Relaxed surfaces of Pd3Au3Zn2Al4 (Immm)

Miller indices refer to the conventional cell with roughly a = 4.4 Å, b = 13.2 Å, c = 6.2 Å. A slab's termination, or an adsorbate's site, needn't be the most stable one. Unless it was free, the lattice is the bulk crystal's, which may come from another functional.

A (010) slab (8 Al, 6 Au, 6 Pd and 4 Zn atoms), relaxed in RPBE with the first 12 atoms held:
24
Lattice="4.4716 0 0 0 6.279 0 0 0 25.5482" pbc="T T F"
Zn 0 1.563 5.77
Zn 0 4.716 5.77
Au 2.236 0 5.872
Pd 2.236 3.139 6.062
Al 2.236 1.542 8.043
Al 2.236 4.737 8.043
Au 0 3.139 8.208
Pd 0 0 8.343
Au 2.236 0 10.315
Pd 2.236 3.139 10.253
Al 0 1.573 10.426
Al 0 4.706 10.426
Zn 2.236 1.564 12.568
Au 0 3.139 12.637
Zn 2.236 4.715 12.568
Pd 0 0 12.654
Pd 2.236 3.139 14.797
Au 2.236 0 14.864
Al 0 1.597 14.908
Al 0 4.682 14.908
Pd 0 0 16.991
Al 2.236 1.588 17.108
Al 2.236 4.691 17.108
Au 0 3.139 17.182

A (010) slab with H added as an adsorbate (16 Al, 12 Au, 1 H, 12 Pd and 8 Zn atoms), relaxed in RPBE with the first 24 atoms held:
49
Lattice="4.4716 6.279 0 -4.4716 6.279 0 0 0 25.5482" pbc="T T F"
Au 0 3.139 5.853
Al -2.236 4.694 5.912
Al 2.236 4.694 5.912
Al -2.236 7.864 5.912
Al 2.236 7.864 5.912
Au 0 9.418 5.853
Pd 0 0 6.041
Pd 0 6.279 6.041
Al 0 1.596 8.137
Al 0 4.683 8.137
Al 0 7.874 8.137
Al 0 10.962 8.137
Pd -2.236 3.139 8.21
Pd 2.236 3.139 8.21
Au -2.236 6.279 8.156
Au 2.236 6.279 8.156
Pd 0 0 10.426
Au 0 3.139 10.426
Zn -2.236 4.709 10.426
Zn 2.236 4.709 10.426
Pd 0 6.279 10.426
Zn -2.236 7.849 10.426
Zn 2.236 7.849 10.426
Au 0 9.418 10.426
Al 0.091 1.593 12.604
Al 0.068 4.687 12.611
Al 0.066 7.869 12.602
Al 0.091 10.969 12.622
Au -2.16 6.262 12.677
Au 2.329 6.284 12.735
Pd -2.142 9.473 12.81
Pd -2.154 3.073 12.923
Pd -4.376 6.31 14.725
Pd 0.091 6.295 14.7
Au 0.094 3.145 14.866
Al -2.156 7.806 14.927
Au 0.057 9.422 14.884
Al -2.153 4.775 14.999
Al 2.314 4.736 15.059
Al 2.327 7.788 15.104
Pd -2.187 3.242 16.999
Pd -2.148 9.265 17.026
Au -2.166 6.258 17.219
Zn 0.161 7.812 17.248
Zn -0.068 1.609 17.29
Zn 0.077 4.703 17.329
Au 2.314 6.197 17.267
Zn 0.042 10.952 17.352
H -2.785 7.896 18.083

A (010) slab with H added as an adsorbate (16 Al, 12 Au, 1 H, 12 Pd and 8 Zn atoms), relaxed in RPBE with the first 24 atoms held:
49
Lattice="4.4716 6.279 0 -4.4716 6.279 0 0 0 25.5482" pbc="T T F"
Au 0 3.139 5.853
Al -2.236 4.694 5.912
Al 2.236 4.694 5.912
Al -2.236 7.864 5.912
Al 2.236 7.864 5.912
Au 0 9.418 5.853
Pd 0 0 6.041
Pd 0 6.279 6.041
Al 0 1.596 8.137
Al 0 4.683 8.137
Al 0 7.874 8.137
Al 0 10.962 8.137
Pd -2.236 3.139 8.21
Pd 2.236 3.139 8.21
Au -2.236 6.279 8.156
Au 2.236 6.279 8.156
Pd 0 0 10.426
Au 0 3.139 10.426
Zn -2.236 4.709 10.426
Zn 2.236 4.709 10.426
Pd 0 6.279 10.426
Zn -2.236 7.849 10.426
Zn 2.236 7.849 10.426
Au 0 9.418 10.426
Al 0.037 1.584 12.589
Al 0.037 4.695 12.589
Al 0.03 7.868 12.62
Al 0.03 10.969 12.62
Au -2.191 6.286 12.726
Au 2.281 6.272 12.726
Pd -2.236 3.139 12.806
Pd -2.189 9.418 12.84
Pd -4.412 6.294 14.706
Pd 0.06 6.264 14.706
Au 0.015 3.139 14.794
Au -0.02 9.418 14.902
Al -2.203 4.73 14.995
Al 2.257 4.741 15.046
Al -2.215 7.817 15.046
Al 2.268 7.828 14.995
Pd -2.21 3.139 16.969
Pd -2.15 9.418 17.093
Au -2.118 6.218 17.186
Au 2.354 6.34 17.186
Zn 0.102 1.556 17.295
Zn 0.102 4.723 17.295
Zn 0.08 7.839 17.354
Zn 0.08 10.998 17.354
H 0.939 3.139 18.164

A (010) slab with H added as an adsorbate (16 Al, 12 Au, 1 H, 12 Pd and 8 Zn atoms), relaxed in RPBE with the first 24 atoms held:
49
Lattice="4.4716 6.279 0 -4.4716 6.279 0 0 0 25.5482" pbc="T T F"
Zn 0 1.563 5.77
Zn 0 4.716 5.77
Zn 0 7.842 5.77
Zn 0 10.995 5.77
Au -2.236 6.279 5.872
Au 2.236 6.279 5.872
Pd -2.236 3.139 6.062
Pd 2.236 3.139 6.062
Al -2.236 4.737 8.043
Al 2.236 4.737 8.043
Al -2.236 7.821 8.043
Al 2.236 7.821 8.043
Au 0 3.139 8.208
Au 0 9.418 8.208
Pd 0 0 8.343
Pd 0 6.279 8.343
Pd -2.236 3.139 10.253
Pd 2.236 3.139 10.253
Au -2.236 6.279 10.315
Au 2.236 6.279 10.315
Al 0 1.573 10.426
Al 0 4.706 10.426
Al 0 7.852 10.426
Al 0 10.985 10.426
Zn -2.375 4.715 12.588
Zn 2.099 4.707 12.588
Pd -0.145 6.28 12.639
Pd 4.307 6.279 12.606
Zn -2.375 7.845 12.588
Zn 2.099 7.851 12.587
Au -0.134 3.154 12.654
Au -0.134 9.405 12.655
Al -0.089 1.576 14.868
Pd 2.116 3.14 14.861
Al -0.097 4.708 14.94
Au -2.3 6.28 14.869
Au 2.141 6.279 14.864
Al -0.096 7.851 14.94
Pd 2.116 9.42 14.857
Al -0.089 10.982 14.87
Pd 4.422 6.279 16.943
Al 2.151 4.699 17.109
Al 2.149 7.859 17.107
Au -0.097 3.103 17.167
Al -2.323 4.72 17.161
Pd -0.097 6.28 17.185
Al -2.323 7.837 17.164
Au -0.096 9.452 17.17
H 1.414 6.261 18.122

A (010) slab with CO added as an adsorbate (16 Al, 12 Au, 1 C, 1 O, 12 Pd and 8 Zn atoms), relaxed in RPBE with the first 24 atoms held:
50
Lattice="4.4716 6.279 0 -4.4716 6.279 0 0 0 25.5482" pbc="T T F"
Zn 0 1.563 5.77
Zn 0 4.716 5.77
Zn 0 7.842 5.77
Zn 0 10.995 5.77
Au -2.236 6.279 5.872
Au 2.236 6.279 5.872
Pd -2.236 3.139 6.062
Pd 2.236 3.139 6.062
Al -2.236 4.737 8.043
Al 2.236 4.737 8.043
Al -2.236 7.821 8.043
Al 2.236 7.821 8.043
Au 0 3.139 8.208
Au 0 9.418 8.208
Pd 0 0 8.343
Pd 0 6.279 8.343
Pd -2.236 3.139 10.253
Pd 2.236 3.139 10.253
Au -2.236 6.279 10.315
Au 2.236 6.279 10.315
Al 0 1.573 10.426
Al 0 4.706 10.426
Al 0 7.852 10.426
Al 0 10.985 10.426
Pd 0 6.279 12.545
Au 0 3.123 12.638
Zn -2.233 4.726 12.59
Zn 2.232 4.727 12.59
Zn -2.233 7.831 12.59
Zn 2.232 7.831 12.59
Au 0 9.435 12.638
Pd 0 0 12.678
Pd -2.236 3.14 14.792
Pd 2.236 3.139 14.792
Al 0 4.726 14.84
Al 0 7.832 14.84
Au -2.287 6.279 14.92
Au 2.287 6.279 14.92
Al 0 1.575 14.95
Al 0 10.983 14.95
Pd 0 6.279 16.965
Au 0 3.191 17.113
Al -2.232 4.679 17.112
Al 2.231 4.679 17.112
Al -2.232 7.879 17.112
Al 2.231 7.879 17.112
Au 0 9.367 17.112
Pd -0.001 0 17.501
C 4.469 6.276 19.465
O 4.467 6.272 20.617

A (010) slab with CO added as an adsorbate (16 Al, 12 Au, 1 C, 1 O, 12 Pd and 8 Zn atoms), relaxed in RPBE with the first 24 atoms held:
50
Lattice="4.4716 6.279 0 -4.4716 6.279 0 0 0 25.5482" pbc="T T F"
Au 0 3.139 5.853
Al -2.236 4.694 5.912
Al 2.236 4.694 5.912
Al -2.236 7.864 5.912
Al 2.236 7.864 5.912
Au 0 9.418 5.853
Pd 0 0 6.041
Pd 0 6.279 6.041
Al 0 1.596 8.137
Al 0 4.683 8.137
Al 0 7.874 8.137
Al 0 10.962 8.137
Pd -2.236 3.139 8.21
Pd 2.236 3.139 8.21
Au -2.236 6.279 8.156
Au 2.236 6.279 8.156
Pd 0 0 10.426
Au 0 3.139 10.426
Zn -2.236 4.709 10.426
Zn 2.236 4.709 10.426
Pd 0 6.279 10.426
Zn -2.236 7.849 10.426
Zn 2.236 7.849 10.426
Au 0 9.418 10.426
Al 0.058 1.601 12.604
Al 0.058 4.678 12.604
Al 0.066 7.882 12.604
Al 0.066 10.955 12.604
Au -2.169 6.263 12.703
Au 2.303 6.295 12.703
Pd -2.169 9.418 12.782
Pd -2.17 3.139 12.884
Pd -4.394 6.277 14.652
Pd 0.077 6.281 14.652
Au 0.043 3.139 14.889
Au 0.101 9.418 14.899
Al 2.309 4.736 14.957
Al -2.163 7.822 14.957
Al -2.164 4.714 15.068
Al 2.307 7.844 15.068
Pd -2.167 9.418 16.947
Au 2.312 6.239 17.149
Au -2.159 6.319 17.149
Zn 0.095 1.53 17.24
Zn 0.095 4.749 17.24
Pd -2.154 3.139 17.345
Zn 0.052 7.808 17.255
Zn 0.052 11.029 17.255
C -2.181 3.139 19.309
O -2.215 3.139 20.461

A (010) slab (16 Al, 12 Au, 12 Pd and 8 Zn atoms), relaxed in RPBE with the first 24 atoms held:
48
Lattice="4.4716 6.279 0 -4.4716 6.279 0 0 0 25.5482" pbc="T T F"
Au 0 3.139 5.853
Al -2.236 4.694 5.912
Al 2.236 4.694 5.912
Al -2.236 7.864 5.912
Al 2.236 7.864 5.912
Au 0 9.418 5.853
Pd 0 0 6.041
Pd 0 6.279 6.041
Al 0 1.596 8.137
Al 0 4.683 8.137
Al 0 7.874 8.137
Al 0 10.962 8.137
Pd -2.236 3.139 8.21
Pd 2.236 3.139 8.21
Au -2.236 6.279 8.156
Au 2.236 6.279 8.156
Pd 0 0 10.426
Au 0 3.139 10.426
Zn -2.236 4.709 10.426
Zn 2.236 4.709 10.426
Pd 0 6.279 10.426
Zn -2.236 7.849 10.426
Zn 2.236 7.849 10.426
Au 0 9.418 10.426
Al 0.035 1.593 12.601
Al 0.035 4.686 12.601
Al 0.036 7.872 12.6
Al 0.036 10.965 12.6
Au -2.2 6.28 12.716
Au 2.272 6.278 12.716
Pd -2.197 3.139 12.877
Pd -2.197 9.418 12.871
Pd -4.434 6.279 14.678
Pd 0.038 6.279 14.678
Au 0.039 3.139 14.863
Au 0.036 9.418 14.863
Al -2.198 4.759 15.045
Al 2.274 4.758 15.045
Al -2.198 7.8 15.045
Al 2.274 7.799 15.045
Pd -2.2 3.139 17.003
Pd -2.2 9.418 17.006
Au -2.199 6.278 17.226
Au 2.273 6.28 17.226
Zn 0.037 1.569 17.319
Zn 0.037 4.71 17.319
Zn 0.036 7.849 17.319
Zn 0.036 10.988 17.319
